Relaxed structures: Fm-3m NaF(100) on Fm-3m PbSe(100)

2 cells of NaF(100) on 1 of PbSe(100), with [010] along [011]; the film is strained by −4.4% and −4.4% in the plane and +1.6% along its normal. The learned potential PET-MAD placed the film on the substrate, for up to three pairs of terminations. DFT then relaxed up to 6 Å on each side of the interface, with the rest of the substrate held and the rest of the film rigid, and the same atoms of each slab alone.

The interface (16 F, 16 Na, 8 Pb and 8 Se atoms), relaxed in r2SCAN+rVV10:
48
Lattice="4.3452 0 0 0 4.3452 0 0 0 56" pbc="T T F"
Se 4.343 4.338 7.532
Pb 2.167 2.171 7.552
Pb 4.342 0 10.429
Se 2.168 2.169 10.437
Se 0 0 13.638
Pb 2.173 2.173 13.638
Pb 0 0 16.711
Se 2.173 2.173 16.711
Se 0 0 19.783
Pb 2.173 2.173 19.783
Pb 0 0 22.856
Se 2.173 2.173 22.856
Pb 2.173 2.168 26.012
Se 0 4.342 25.985
Pb 0.003 4.322 28.913
Se 2.171 2.177 28.992
F 0.011 4.283 31.8
Na 0.012 2.11 32.064
Na 2.183 4.279 32.065
F 2.184 2.105 32.321
F 0.009 2.108 34.481
Na 2.181 2.106 34.52
Na 0.009 4.282 34.486
F 2.182 4.279 34.482
Na 0.009 2.104 36.83
F 2.181 2.104 36.841
F 0.009 4.277 36.829
Na 2.181 4.277 36.832
F 0.009 2.102 39.164
Na 2.182 2.102 39.164
Na 0.009 4.275 39.164
F 2.182 4.275 39.164
Na 0.009 2.102 41.474
F 2.182 2.102 41.474
F 0.009 4.275 41.474
Na 2.182 4.275 41.474
F 0.009 2.102 43.783
Na 2.182 2.102 43.783
Na 0.009 4.275 43.783
F 2.182 4.275 43.783
Na 0.015 2.106 46.112
F 2.189 2.107 46.102
F 0.017 4.279 46.102
Na 2.188 4.279 46.112
Na 2.182 2.101 48.416
Na 0.009 4.273 48.416
F 0.01 2.101 48.463
F 2.183 4.274 48.463

The slab of Fm-3m PbSe(100) alone (8 Pb and 8 Se atoms), relaxed in r2SCAN+rVV10:
16
Lattice="4.3452 0 0 0 4.3452 0 0 0 34.56" pbc="T T F"
Pb 2.167 2.171 6.583
Se 4.343 4.338 6.563
Pb 4.342 0 9.46
Se 2.168 2.169 9.468
Se 0 0 12.67
Pb 2.173 2.173 12.67
Pb 0 0 15.742
Se 2.173 2.173 15.742
Se 0 0 18.815
Pb 2.173 2.173 18.815
Pb 0 0 21.887
Se 2.173 2.173 21.887
Pb 2.168 2.168 25.104
Se 4.342 4.339 25.09
Se 2.171 2.168 27.997
Pb 4.337 4.321 27.968

The strained slab of Fm-3m NaF(100) alone (16 F and 16 Na atoms), relaxed in r2SCAN+rVV10:
32
Lattice="4.3452 0 0 0 4.3452 0 0 0 30.24" pbc="T T F"
Na 0.009 2.096 7.005
F 2.181 2.096 6.988
F 0.009 4.269 6.995
Na 2.181 4.269 7.006
F 0.009 2.097 9.326
Na 2.181 2.097 9.317
Na 0.008 4.269 9.327
F 2.182 4.27 9.325
Na 0.009 2.098 11.651
F 2.182 2.098 11.65
F 0.009 4.27 11.651
Na 2.181 4.27 11.652
F 0.009 2.098 13.976
Na 2.182 2.098 13.976
Na 0.009 4.271 13.976
F 2.182 4.271 13.976
Na 0.009 2.098 16.286
F 2.182 2.098 16.286
F 0.009 4.271 16.286
Na 2.182 4.271 16.286
F 0.009 2.098 18.596
Na 2.182 2.098 18.596
Na 0.009 4.271 18.596
F 2.182 4.271 18.596
Na 0.015 2.102 20.924
F 2.189 2.102 20.914
F 0.017 4.275 20.914
Na 2.188 4.274 20.924
Na 2.182 2.096 23.228
Na 0.009 4.269 23.228
F 0.01 2.097 23.275
F 2.183 4.27 23.275
